Relaxed structures: AlTl on amorphous Al2O3

The learned potential PET-MAD made the oxide and the electrode by melting and quenching. DFT then relaxed the atoms toward forces of 0.1 eV/Å.

A periodic stack of oxide and electrode (Al85O87Tl27), relaxed in r2SCAN:
199
Lattice="10.5 0 0 0 10.5 0 0 0 28.6476" pbc="T T T"
O 0.546 6.639 0.061
Al 1.448 3.011 0.188
O 6.249 6.856 0.432
O 8.655 8.348 0.444
Al 8.246 10.236 0.386
O 3.179 2.512 0.511
Al 4.583 1.436 0.803
O 10.473 4.004 0.775
O 1.697 9.513 0.804
Al 4.936 5.828 1.016
O 3.997 10.245 0.986
O 0.661 1.502 1.129
O 3.309 6.411 1.192
Al 10.323 5.646 1.434
Al 7.232 7.934 1.383
O 6.798 9.573 1.482
Al 9.11 2.55 1.608
O 8.412 0.874 1.776
O 5.69 1.526 2.143
Al 2.694 9.809 2.226
O 7.714 3.627 2.259
O 5.667 5.248 2.471
O 1.013 6.303 2.62
Al 6.884 0.266 2.769
Al 0.566 1.122 2.844
Al 2.674 6.685 2.781
O 9.27 5.689 2.932
Al 7.519 5.321 2.985
O 7.278 7.217 2.984
O 10.167 2.628 3.197
Al 6.427 2.765 3.17
O 2.325 0.702 3.262
O 2.787 8.374 3.372
O 10.303 10.222 3.439
O 3.233 5.411 3.837
O 7.218 1.46 4.119
O 5.043 3.314 4.098
Al 0.012 6.317 4.088
O 6.01 9.596 4.061
Al 5.023 5.111 4.152
Al 6.508 7.901 4.405
O 7.015 4.864 4.615
O 5.209 6.778 4.849
Al 10.45 3.192 4.875
O 0.339 7.852 4.911
O 0.647 4.912 5.042
Al 10.369 9.625 5.02
Al 2.369 0.965 5.066
Al 2.299 8.401 5.215
O 1.343 2.291 5.316
Al 2.442 5.102 5.433
O 4.087 1.173 5.58
O 1.562 9.968 5.616
Al 5.172 10.234 5.552
Al 7.744 1.477 5.812
Al 4.784 2.842 5.786
O 8.916 2.963 5.773
O 7.434 7.984 5.904
O 4.019 8.939 5.91
O 2.662 6.809 6.028
O 9.054 10.377 5.987
O 3.76 4.213 6.144
Al 7.606 4.179 6.159
O 6.464 2.802 6.404
Al 4.384 7.242 6.385
O 6.593 0.142 6.539
Al 7.851 9.433 6.876
O 7.891 5.434 7.272
Al 7.138 6.957 7.463
O 5.426 6.982 7.683
O 7.856 8.421 8.34
Tl 9.577 1.18 9.317
Tl 0.73 4.478 9.638
Tl 5.95 1.278 9.739
Al 7.754 9.146 10.071
Tl 4.623 8.836 10.283
Tl 8.009 3.985 10.489
Tl 3 2.405 10.677
Tl 1.411 7.344 11.013
Tl 4.719 5.869 11.614
Al 10.019 9.961 11.663
Al 0.119 2.288 11.888
Al 9.021 7.551 11.891
Tl 2.258 10.172 11.866
Al 7.858 1 12.127
Al 6.432 8.089 12.405
Al 10.053 5.158 12.468
Tl 2.251 4.734 12.827
Al 7.35 5.583 12.85
Tl 5.554 3.186 12.917
Tl 5.197 0.174 13.067
Al 8.551 3.19 13.548
Tl 3.331 7.821 13.848
Al 8.235 9.364 13.912
Tl 2.629 1.977 14.164
Tl 10.226 0.87 14.582
Tl 0.305 8.054 14.838
Al 9.067 5.375 15.139
Al 5.866 8.716 15.266
Tl 5.723 5.827 15.399
Tl 1.938 5.257 15.918
Tl 5.348 1.636 16.177
Al 8.107 7.526 16.347
Tl 8.206 2.849 16.423
Al 7.825 10.326 16.462
Tl 2.844 9.716 16.605
Tl 0.56 1.215 17.745
Al 2.591 3.15 17.76
Al 9.983 4.872 17.821
Al 1.054 7.275 17.941
Al 9.786 9.227 18.013
Al 5.43 9.377 18.038
Tl 5.235 4.161 18.376
Al 6.673 6.764 18.54
Tl 3.827 6.957 18.459
Al 4.338 1.286 18.853
Tl 7.397 1.612 19.26
Al 1.744 5.048 19.43
Al 9.178 6.968 19.359
Al 7.553 9.182 19.543
Al 7.807 4.481 19.667
Al 10.169 3.039 19.752
Tl 2.586 9.475 19.982
Al 2.25 2.176 20.337
Tl 10.274 0.344 20.965
O 1.823 5.702 21.153
O 9.457 6.992 21.235
O 7.354 9.079 21.428
Al 4.495 2.492 21.601
O 7.649 4.456 21.564
O 5.918 1.492 21.688
O 4.684 4.341 21.803
Al 0.417 6.356 22.062
Al 6.614 0.011 22.249
Al 9.232 3.789 22.197
Al 3.192 5.264 22.212
Al 8.067 7.604 22.192
O 6.46 6.742 22.348
Al 6.234 4.948 22.464
O 5.015 9.649 22.84
O 3.775 6.832 22.897
Al 5.173 7.872 22.987
O 10.237 5.035 23.078
O 1.005 7.453 23.289
O 7.618 0.273 23.587
O 4.271 2.224 23.552
O 8.869 2.86 23.55
O 2.379 4.91 23.753
Al 4.237 0.338 23.908
O 8.658 7.575 23.902
O 5.918 4.487 24.206
Al 2.493 6.736 24.326
Al 8.194 1.619 24.448
O 2.572 0.674 24.475
Al 2.797 2.515 24.644
Al 0.662 4.69 24.63
O 5.815 7.698 24.648
Al 10.365 7.589 24.744
O 1.144 2.958 24.794
Al 5.435 2.64 25.003
O 2.946 8.5 24.963
Al 5.563 5.918 25.162
O 0.216 9.314 25.23
O 5.199 0.65 25.313
O 0.992 6.293 25.412
Al 7.613 7.731 25.392
Al 1.882 9.844 25.41
O 9.455 1.139 25.625
O 3.922 6.228 25.624
O 7.02 2.256 25.667
O 3.937 3.11 25.938
O 7.603 9.403 25.951
Al 0.043 2.439 26.068
Al 4.047 7.89 26.22
Al 9.323 9.957 26.198
O 9.997 4.1 26.286
O 6.812 6.404 26.334
O 9.275 7.581 26.328
Al 6.129 10.254 26.526
O 4.817 9.199 27.131
O 2.12 10.222 27.112
O 0.995 1.982 27.439
O 7.339 4.07 27.364
Al 7.105 2.302 27.559
O 2.971 7.658 27.638
O 7.111 0.485 27.819
Al 3.971 3.515 27.752
Al 9.091 4.14 27.812
Al 6.786 5.596 27.883
O 9.77 10.211 27.903
O 2.339 4.487 27.996
Al 9.535 7.269 28.02
O 5.35 2.268 28.064
O 5.021 4.93 28.178
Al 3.193 9.35 28.244
Al 2.232 6.223 28.304
Al 0.879 0.328 28.374
O 8.725 2.507 28.46
O 8.689 5.762 28.589

A periodic stack of oxide and electrode (Al85O87Tl27), relaxed in r2SCAN:
199
Lattice="10.5 0 0 0 10.5 0 0 0 28.4426" pbc="T T T"
O 9.759 0.8 0.089
O 6.971 2.289 0.335
O 2.234 1.651 0.362
O 6.639 7.363 0.581
O 2.047 9.698 0.637
Al 2.016 7.805 0.752
Al 8.104 1.036 0.914
Al 0.163 9.815 0.972
O 3.926 7.878 1.059
O 4.974 3.447 1.21
Al 6.799 3.957 1.217
O 0.13 2.981 1.299
Al 1.254 4.458 1.306
O 2.102 6.171 1.513
O 0.424 8.14 1.708
Al 2.287 0.661 1.774
O 10.2 5.222 1.959
Al 7.007 7.05 2.319
O 6.533 5.375 2.368
O 0.716 0.304 2.492
O 8.515 0.5 2.493
O 7.837 3.371 2.526
Al 9.561 3.654 2.555
O 2.514 4.048 2.641
Al 4.023 3.136 2.673
Al 10.304 6.812 2.672
Al 4.28 8.052 2.78
O 3.542 1.372 2.896
O 8.601 7.214 3.091
O 5.992 8.293 3.134
Al 2.505 5.734 3.155
Al 9.862 0.854 3.522
O 3.95 6.538 3.73
O 3.453 9.282 3.763
O 9.998 2.61 3.941
O 1.055 6.366 3.913
O 5.11 3.593 4.043
Al 6.998 4.313 3.965
Al 3.986 0.436 4.34
O 8.82 4.961 4.441
O 5.756 0.302 4.713
Al 6.224 9.073 4.782
O 6.609 5.964 4.864
Al 8.282 6.658 4.869
O 9.784 10.453 5.063
O 2.635 3.045 5.246
O 7.492 3.059 5.288
Al 4.976 6.417 5.258
Al 9.372 3.541 5.391
O 7.715 8.433 5.356
Al 4.234 3.532 5.637
Al 3.193 8.77 5.609
Al 0.844 6.381 5.686
O 9.804 7.248 5.698
O 4.908 8.161 5.667
Al 6.566 1.633 5.843
O 3.225 0.053 5.934
Al 9.326 8.927 5.885
O 0.496 4.671 6.098
O 2.102 7.55 6.065
O 4.351 5.177 6.331
O 4.954 2.136 6.503
O 10.221 2.345 6.547
Al 1.373 3.145 6.453
Al 9.42 0.793 6.704
O 7.709 0.776 6.761
Al 3.644 1.112 7.428
O 9.825 9.668 7.421
O 2.392 2.421 7.762
Al 4.383 5.454 8.25
Tl 7.262 6.205 8.405
Al 9.899 9.1 9.149
Al 2.714 3.61 9.186
Tl 2.307 7.465 9.159
Tl 7.049 9.669 9.534
Al 4.031 10.131 9.621
Al 5.161 7.518 9.927
Al 0.763 5.21 9.964
Tl 5.576 3.368 10.292
Tl 9.706 1.221 10.385
Tl 8.619 3.942 10.367
Al 9.251 6.882 10.372
Al 1.351 9.661 10.856
Tl 2.527 1.672 11.103
Al 6.691 5.869 11.401
Tl 3.633 5.56 11.694
Tl 5.748 0.734 11.786
Al 3.636 8.581 11.937
Al 9.075 9.247 11.857
Tl 0.695 3.785 12.395
Al 6.293 8.362 12.476
Tl 1.092 7.175 12.74
Al 8.552 6.926 13.069
Tl 9.423 1.257 13.629
Tl 3.911 2.939 13.751
Tl 8.062 4.199 13.861
Tl 3.025 10.279 14.175
Al 8.009 9.256 14.389
Tl 4.818 7.031 14.629
Tl 6.536 1.316 14.763
Tl 0.923 3.958 15.388
Al 10.428 9.486 15.607
Al 8.831 7.011 15.655
Al 1.1 6.955 15.824
Al 1.415 1.239 16.085
Tl 6.096 4.37 16.418
Al 3.23 5.461 16.453
Al 3.555 2.786 16.716
Al 2.317 9.073 16.902
Tl 5.175 9.241 16.88
Tl 8.889 2.42 17.096
Al 8.054 9.806 17.21
Al 9.778 5.29 17.446
Tl 7.086 6.975 17.954
Al 10.094 8.094 18.041
Al 10.471 0.26 18.102
Tl 5.917 1.503 18.15
Al 2.927 0.735 18.353
Tl 1.233 3.297 18.742
Tl 2.31 6.613 18.817
Tl 7.432 4.124 19.496
Al 1.601 9.223 19.563
Tl 9.881 6.108 20.408
Al 3.159 0.492 21.134
O 4.499 1.739 21.349
O 1.852 9.674 21.328
O 7.599 8.346 21.438
O 7.367 0.797 21.552
O 9.86 3.23 21.791
O 9.782 0.506 21.882
O 2.108 1.826 21.943
O 4.497 4.349 21.897
Al 8.731 1.932 22.039
Al 8.403 9.757 22.037
O 4.517 9.899 22.056
Al 5.706 0.784 22.162
Al 3.563 2.953 22.273
Al 7.24 7.04 22.472
Al 0.549 9.962 22.458
Al 0.886 2.978 22.563
O 5.397 7.069 22.558
O 9.933 8.655 22.789
O 2.083 4.23 22.895
O 7.131 5.195 22.858
Al 5.333 5.342 22.926
Al 4.53 8.502 23.103
O 8.184 2.438 23.713
O 5.905 1.261 23.83
O 8.055 9.993 23.803
Al 8.038 4.195 24.038
O 3.8 2.783 24.139
O 7.812 7.344 24.124
O 3.08 8.459 24.174
O 0.991 10.349 24.17
O 0.543 2.587 24.322
Al 3.072 4.372 24.338
Al 9.095 8.579 24.386
O 4.617 5.279 24.606
O 5.455 8.833 24.611
Al 7.554 0.963 24.684
O 9.46 4.8 24.913
Al 1.595 8.902 25
Al 0.307 1.108 25.227
Al 4.917 1.846 25.217
O 0.104 8.025 25.327
Al 0.381 3.946 25.427
Al 6.761 7.983 25.4
O 7.141 4.296 25.611
O 1.94 4.834 25.63
Al 4.042 9.304 25.639
O 3.865 0.571 25.843
O 9.174 0.705 25.769
O 6.456 0.984 26.148
O 8.134 8.787 26.146
Al 5.491 4.939 26.175
O 6.356 6.643 26.538
O 2.434 9.28 26.505
O 4.931 3.226 26.646
O 1.249 1.321 26.671
Al 8.637 4.5 26.671
O 10.033 3.397 26.935
Al 10.427 7.499 27.007
O 5.119 8.868 27.104
O 9.185 6.262 27.205
Al 8.875 10.113 27.182
Al 2.443 5.451 27.27
Al 2.721 0.476 27.38
O 4.177 5.9 27.375
Al 5.936 10.427 27.468
O 1.518 6.968 27.611
Al 7.579 6.508 27.832
O 10.055 8.958 27.9
Al 0.62 2.345 28.117
O 1.768 4.124 28.134
Al 4.999 7.379 28.098
Al 5.236 2.419 28.219
O 7.462 4.778 28.181
O 4.606 0.777 28.274
O 7.455 10.215 28.322

A periodic stack of oxide and electrode (Al85O87Tl27), relaxed in r2SCAN:
199
Lattice="10.5 0 0 0 10.5 0 0 0 28.8209" pbc="T T T"
O 8.863 8.645 0.071
O 0.58 0.191 0.21
O 6.52 0.4 0.423
O 6.274 7.753 0.422
O 8.7 2.112 0.517
Al 7.065 6.23 0.714
Al 7.164 9.224 0.678
Al 9.951 7.443 0.847
Al 10.189 1.364 1.038
Al 2.78 1.757 1.484
Al 4.069 6.274 1.506
O 5.704 5.427 1.642
Al 2.465 8.976 1.609
O 8.586 6.6 1.717
Al 7.576 1.209 1.829
O 0.968 7.848 1.83
O 1.046 2.098 2.01
O 3.619 3.068 2.148
O 2.848 0.118 2.295
O 3.788 7.925 2.328
O 7.378 9.828 2.373
O 6.655 2.526 2.465
O 2.755 5.524 2.46
O 9.328 0.959 2.585
Al 6.084 4.087 2.888
Al 1.505 6.595 3.105
Al 8.719 6.186 3.427
Al 0.163 1.562 3.524
Al 3.134 3.97 3.525
O 10.476 5.745 3.478
O 7.533 4.856 3.794
Al 7.301 9.177 3.976
Al 2.88 0.532 4.053
O 4.772 4.533 4.054
O 8.537 7.819 4.18
Al 4.064 8.048 4.164
O 5.925 8.116 4.343
O 2.167 7.635 4.377
O 1.127 0.341 4.455
O 10.253 2.901 4.541
O 3.231 2.191 4.555
O 3.864 9.765 4.745
O 1.977 4.673 4.767
Al 0.184 4.612 4.907
O 7.308 10.455 5.277
Al 7.657 4.529 5.599
O 9.168 5.652 5.612
O 4.269 6.867 5.617
O 5.943 2.77 5.718
Al 4.774 5.168 5.687
Al 9.065 7.471 5.849
Al 4.247 2.422 6.021
O 0.025 8.414 6.049
Al 5.965 7.457 6.07
Al 1.726 7.696 6.115
Al 0.702 10.11 6.09
Al 7.165 1.639 6.242
O 6.4 5.64 6.217
O 8.347 3.014 6.301
Al 10.048 2.51 6.351
O 3.756 4.065 6.642
Al 3.911 9.905 6.575
O 0.523 3.904 6.683
Al 2.09 4.676 6.655
O 7.645 8.054 6.711
O 2.228 9.315 6.707
O 10.299 0.882 6.76
O 3.995 1.043 6.976
O 5.349 8.947 6.965
Al 6.977 9.709 6.96
O 1.775 6.3 7.051
O 7.186 0.717 7.71
Tl 3.647 6.21 9.63
Tl 2.207 0.364 9.796
Tl 1.562 3.445 9.88
Tl 9.672 5.458 9.974
Tl 0.716 8.156 10.247
Tl 9.313 1.273 10.252
Tl 5.27 9.523 10.603
Tl 4.643 2.46 10.834
Tl 6.809 6.594 11.386
Al 1.832 5.864 11.894
Tl 7.437 3.487 12.188
Tl 8.172 9.345 12.245
Al 10.371 3.837 12.333
Al 1.799 1.888 12.43
Al 0.524 10.058 12.4
Al 4.036 7.643 12.536
Al 6.191 0.829 12.736
Tl 4.583 4.894 12.817
Al 3.449 10.287 12.858
Tl 9.545 6.497 13.164
Al 9.508 1.522 13.48
Al 1.528 7.93 13.633
Al 2.026 4.118 13.937
Al 4.114 2.23 14.072
Tl 6.538 7.196 14.55
Al 7.549 0.184 15.011
Al 10.059 9.627 14.982
Al 10.005 4.029 15.091
Tl 6.932 3.377 15.325
Tl 2.01 0.746 15.624
Tl 3.522 6.938 15.584
Tl 4.906 9.9 15.685
Al 9.621 1.552 16.22
Al 8.346 5.665 16.542
Tl 0.503 7.033 16.544
Al 8.181 8.488 16.609
Tl 2.316 4.154 16.703
Al 4.637 2.348 16.809
Al 5.533 5.469 17.012
Al 7.223 1.163 17.515
Al 10.371 9.77 17.83
Al 10.146 3.76 17.921
Tl 5.696 7.956 18.402
Tl 2.638 8.75 18.355
Tl 1.983 1.63 18.788
Tl 7.37 3.738 18.778
Al 4.342 4.061 19.004
Al 7.896 9.611 19.021
Tl 4.907 0.47 19.116
Al 9.48 1.442 19.074
Tl 9.017 6.761 19.323
Tl 1.383 5.413 19.387
Al 3.823 6.456 20.081
Al 6.424 5.873 20.249
O 9.367 1.318 20.882
Al 8.696 10.057 21.405
O 3.439 6.801 21.933
O 10.371 9.403 21.922
Al 8.357 2.252 21.986
O 6.904 6.101 22.032
O 7.072 3.476 22.119
O 4.997 1.391 22.248
O 2.832 10.085 22.177
O 1.469 1.774 22.315
O 5.424 8.934 22.347
O 3.782 3.603 22.414
O 7.63 0.674 22.47
Al 1.13 10.468 22.53
Al 3.251 1.534 22.604
Al 3.658 8.536 22.596
Al 5.461 3.074 22.669
O 9.452 3.469 22.701
O 8.172 8.598 22.658
Al 6.671 7.693 22.769
Al 6.014 0.073 22.857
Al 8.126 4.915 22.901
Al 3.153 5.216 22.869
Al 9.802 7.961 22.878
O 9.509 6.179 22.959
Al 0.642 3.166 23.119
O 1.426 4.821 23.233
O 0.572 7.659 24.146
Al 0.313 5.901 24.171
O 3.295 8.219 24.289
O 0.968 10.28 24.257
O 3.242 1.439 24.396
O 5.597 3.021 24.437
O 3.974 5.518 24.41
O 6.204 7.477 24.465
O 5.705 0.124 24.562
O 7.671 5.027 24.573
O 0.686 2.611 24.775
Al 4.505 7.139 25.18
Al 1.631 8.717 25.231
Al 1.715 1.058 25.287
Al 4.789 1.617 25.306
Al 4.934 4.358 25.444
Al 7.099 6.318 25.534
O 0.175 5.259 25.799
Al 5.921 9.749 26.112
O 4.075 3.104 26.327
O 5.561 5.791 26.261
O 2.324 10.085 26.268
Al 0.521 3.47 26.352
O 8.501 6.916 26.49
O 2.349 7.268 26.529
O 4.821 8.378 26.543
O 7.523 9.493 26.644
O 0.123 8.962 26.734
O 5.14 0.689 26.814
O 1.465 1.922 26.908
Al 8.922 8.61 27.056
O 9.475 3.663 27.216
Al 9.398 5.513 27.225
Al 2.866 2.816 27.514
O 1.866 4.284 27.529
Al 1.808 6.026 27.716
Al 3.556 7.996 27.669
Al 1.304 9.932 27.689
O 6.416 2.902 27.96
Al 8.035 3.34 28.241
Al 5.482 1.513 28.314
O 7.963 5.157 28.439
O 0.125 6.356 28.371
O 3.639 1.794 28.738
O 3.339 6.507 28.709
O 2.644 9.104 28.691

A periodic stack of oxide and electrode (Al85O87Tl27), relaxed in r2SCAN:
199
Lattice="10.5 0 0 0 10.5 0 0 0 28.196" pbc="T T T"
Al 2.351 4.224 0.026
O 8.285 0.594 0.211
Al 5.139 5.459 0.523
Al 7.739 7.162 0.456
O 4.803 0.069 0.847
O 3.379 5.393 0.814
O 5.248 2.562 1.021
O 3.653 8.496 1.054
O 0.558 6.494 1.245
Al 2.003 7.711 1.162
Al 2.9 10.213 1.226
Al 6.852 3.266 1.331
Al 0.888 2.148 1.353
O 6.994 8.576 1.439
O 1.459 3.793 1.504
O 1.379 9.318 1.818
Al 8.625 0.818 1.899
O 2.405 1.342 1.905
O 6.285 4.901 1.89
Al 5.265 8.685 1.867
Al 5.481 1.076 2.241
O 8.265 6.717 2.281
O 7.197 1.785 2.358
O 10.028 1.824 2.386
Al 2.088 5.213 2.498
O 9.183 9.828 2.526
Al 10.007 6.348 2.697
O 2.506 6.909 2.732
Al 8.143 8.495 2.866
O 5.189 7.263 3.114
O 5.509 9.952 3.118
Al 3.003 2.451 3.2
O 3.287 4.199 3.342
Al 0.546 9.258 3.445
Al 6.519 6.021 3.505
O 4.582 1.831 3.626
O 0.574 5.265 3.611
O 9.926 7.819 3.733
Al 10.443 1.674 4.115
Al 3.402 7.553 4.149
O 1.607 2.237 4.244
O 2.132 8.899 4.33
O 7.435 8.486 4.505
O 0.043 0.004 4.622
O 5.673 5.117 4.815
O 7.956 5.939 4.822
Al 5.889 9.402 4.776
Al 3.99 4.694 4.923
O 9.097 2.372 4.957
O 2.865 6.064 5.202
Al 1.104 5.476 5.332
Al 8.943 7.462 5.328
O 4.339 8.683 5.37
O 6.215 0.477 5.526
Al 4.901 1.825 5.459
O 3.709 3.232 5.844
Al 2.792 9.657 5.822
Al 7.648 1.589 5.876
O 6.422 2.877 5.868
O 3.324 0.844 5.971
Al 2.11 2.354 6.02
Al 7.187 4.587 5.964
O 0.048 6.658 6.033
O 1 3.939 6.168
Al 10.233 10.45 6.441
Al 9.938 3.023 6.538
O 9.382 8.762 6.525
O 0.618 1.593 6.701
O 8.588 4.032 6.899
O 1.339 9.368 6.891
O 8.737 0.823 6.971
Al 0.3 7.925 7.285
Tl 6.711 6.152 8.612
Tl 7.653 9.898 9.049
Tl 4.536 8.581 9.433
Tl 9.789 6.762 9.506
Tl 2.531 0.882 9.608
Tl 4.211 3.916 9.938
Tl 0.835 4.008 9.852
Tl 9.864 1.286 10.666
Tl 2.292 7.243 11.015
Tl 7.518 3.596 11.247
Al 5.553 6.298 11.347
Al 7.883 7.635 11.388
Al 10.361 8.895 11.56
Tl 5.458 1.21 12.048
Al 5.549 8.836 12.306
Al 10.067 6.072 12.397
Al 7.977 10.296 12.392
Al 2.116 4.87 12.627
Tl 2.489 2.185 12.797
Tl 2.851 9.704 12.808
Al 5.056 4.061 12.979
Tl 9.986 3.296 13.177
Al 7.45 5.838 13.421
Al 0.05 0.225 13.51
Al 9.175 8.137 13.998
Tl 4.197 6.651 14.069
Al 7.302 2.704 14.204
Tl 1.321 7.319 14.486
Tl 6.549 8.272 15.061
Al 8.353 0.111 15.157
Tl 5.245 0.538 15.47
Tl 4.226 3.526 15.86
Tl 0.736 2.051 16.101
Tl 7.361 5.011 16.201
Tl 2.495 9.911 16.262
Al 7.413 2.047 16.826
Al 8.994 8.045 16.891
Tl 0.303 5.513 17.361
Tl 3.324 6.291 17.436
Al 9.282 0.154 17.658
Al 6.285 7.643 17.731
Al 9.394 3.167 18.323
Tl 0.846 8.494 18.593
Al 5.989 10.274 18.553
Al 5.442 2.396 18.678
Tl 2.487 3.494 18.666
Al 3.946 8.599 18.801
Tl 5.801 5.133 19.113
Al 8.52 6.101 19.061
Al 3.377 0.704 19.229
Al 0.615 1.165 19.183
Al 8.175 8.944 19.334
Al 7.769 1.499 19.661
Al 5.942 7.972 20.509
O 9.423 6.1 20.672
O 0.414 0.882 21.094
O 3.176 0.676 21.157
Al 10.356 7.577 21.35
O 8.084 1.834 21.511
Al 1.68 10.266 21.627
O 1.447 8.527 21.726
Al 9.804 1.914 21.951
Al 9.223 4.964 21.973
O 5.174 3.051 22.142
O 10.411 3.607 22.051
Al 3.766 1.952 22.185
O 6.198 7.742 22.297
Al 6.901 2.842 22.377
O 0.962 6.192 22.356
O 2.796 3.431 22.522
O 7.67 4.372 22.479
O 9.244 8.3 22.474
Al 1.38 4.453 22.684
Al 2.282 7.403 22.915
O 3.507 6.029 22.989
Al 4.317 4.422 23.088
Al 7.666 8.448 23.166
O 3.765 8.459 23.254
O 1.865 0.079 23.411
O 9.216 5.811 23.535
O 9.716 1.248 23.644
O 5.753 5.42 23.646
Al 4.975 7.097 23.566
O 4.282 1.035 23.686
O 7.28 10.002 23.746
Al 7.519 5.613 24.003
Al 3.483 9.989 24.007
O 6.871 2.173 24.072
Al 8.069 0.862 24.322
O 1.069 4.707 24.394
Al 0.15 6.301 24.435
Al 0.671 0.744 24.512
O 7.291 7.383 24.602
O 1.397 7.626 24.584
Al 5.236 2.043 24.773
O 4.513 3.662 24.792
O 1.313 2.14 25.433
O 4.983 6.828 25.514
Al 5.401 5.047 25.605
O 7.215 4.928 25.671
O 3.428 9.486 25.69
Al 0.643 3.774 25.784
O 0.817 10.223 25.938
O 9.887 6.073 25.998
Al 1.777 8.69 26.036
O 8.347 0.745 26.056
O 9.49 3.333 26.201
Al 6.446 7.688 26.257
O 5 1.42 26.431
O 5.986 9.427 26.726
Al 8.546 4.733 26.826
Al 1.603 1.186 26.937
Al 4.439 10.251 27.101
O 1.153 4.804 27.164
O 8.088 8.239 27.205
Al 7.683 9.954 27.176
Al 8.951 1.96 27.314
O 5.07 4.349 27.274
O 1.44 7.704 27.492
O 2.822 2.677 27.57
Al 4.579 2.666 27.612
Al 0.154 6.328 27.602
O 2.7 0.066 27.713
O 6.142 6.701 27.942
O 0.238 1.726 27.971
O 7.931 3.291 28.115
O 8.903 5.851 28.168
